Relaxed structures: Zn0.0625Cd0.9375Se/Zn0.5625Cd0.3125Mg0.125Se on InP(001)

Each layer is strained to the substrate's lattice, and an alloy is one quasirandom cell.

A superlattice of the two layers (Cd28Mg4Se48Zn16), relaxed in r2SCAN:
96
Lattice="8.3226 0 0 0 8.3226 0 0 0 36.3756" pbc="T T T"
Zn 0.04 0.023 0.783
Cd 4.138 0.022 0.773
Cd 0.031 4.143 0.76
Cd 4.128 4.137 0.754
Se 6.355 0.009 2.223
Se 1.98 0.015 2.295
Se 6.236 4.158 2.328
Se 2.085 4.153 2.398
Cd 6.258 2.053 3.917
Cd 2.07 6.274 3.946
Cd 6.258 6.275 3.904
Cd 2.07 2.054 3.97
Se 4.18 2.076 5.549
Se 4.176 6.252 5.536
Se 8.309 2.082 5.571
Se 8.312 6.247 5.558
Cd 8.318 -0.001 7.177
Cd 4.166 4.168 7.177
Cd 8.318 4.168 7.181
Cd 4.166 8.322 7.172
Se 2.08 0.002 8.783
Se 6.243 0.002 8.79
Se 2.073 4.165 8.804
Se 6.249 4.165 8.811
Cd 2.05 2.07 10.419
Cd 6.269 2.071 10.42
Cd 2.05 6.257 10.419
Cd 6.269 6.258 10.42
Se 4.161 2.088 11.991
Se 4.161 6.24 11.99
Se 8.319 1.979 12.092
Se 8.318 6.349 12.091
Cd 4.166 0.001 13.599
Zn 8.312 0.001 13.568
Cd 4.168 4.165 13.605
Cd 8.312 4.165 13.587
Se 1.956 8.319 15.048
Se 6.362 -0.001 15.078
Se 2.075 4.169 15.192
Se 6.243 4.164 15.223
Cd 2.045 2.034 16.726
Cd 2.044 6.293 16.745
Cd 6.279 2.033 16.777
Cd 6.277 6.291 16.78
Se 4.138 2.007 18.328
Se 4.143 6.311 18.35
Se 0.027 2.077 18.415
Se 0.018 6.241 18.439
Zn 4.126 0.003 19.746
Mg 4.12 4.15 19.745
Zn 0.031 0.004 19.761
Zn 0.03 4.151 19.775
Se 6.24 0.059 21.031
Se 6.298 4.099 21.105
Se 2.078 0.01 21.165
Se 2.007 4.149 21.247
Zn 2.049 2.051 22.608
Mg 6.286 2.052 22.616
Zn 2.05 6.27 22.556
Cd 6.288 6.271 22.594
Se 4.104 2.077 23.965
Se 4.04 6.243 23.971
Se 0.07 1.952 24.096
Se 0.137 6.348 24.096
Cd 0.054 4.156 25.573
Cd 4.094 4.165 25.58
Zn 0.076 8.3 25.592
Cd 4.113 8.317 25.593
Se 6.363 8.21 26.993
Se 6.237 4.271 27.113
Se 1.977 0.005 27.151
Se 2.074 4.156 27.264
Zn 2.051 2.049 28.549
Cd 6.268 2.04 28.529
Zn 2.055 6.274 28.545
Zn 6.271 6.277 28.529
Se 0.007 6.244 29.938
Se 4.157 6.314 29.862
Se 4.044 2.017 29.959
Se 0.113 2.081 30.03
Zn 0.042 4.186 31.334
Mg 4.102 4.187 31.329
Zn 0.038 8.299 31.323
Zn 4.102 8.299 31.319
Se 6.235 0.05 32.571
Se 6.3 4.117 32.647
Se 1.999 4.18 32.835
Se 2.068 8.3 32.753
Mg 6.285 2.055 34.141
Zn 2.045 2.049 34.151
Zn 2.041 6.272 34.175
Cd 6.287 6.276 34.157
Se 4.108 2.075 35.487
Se 0.061 1.962 35.627
Se 4.057 6.245 35.562
Se 0.107 6.361 35.697
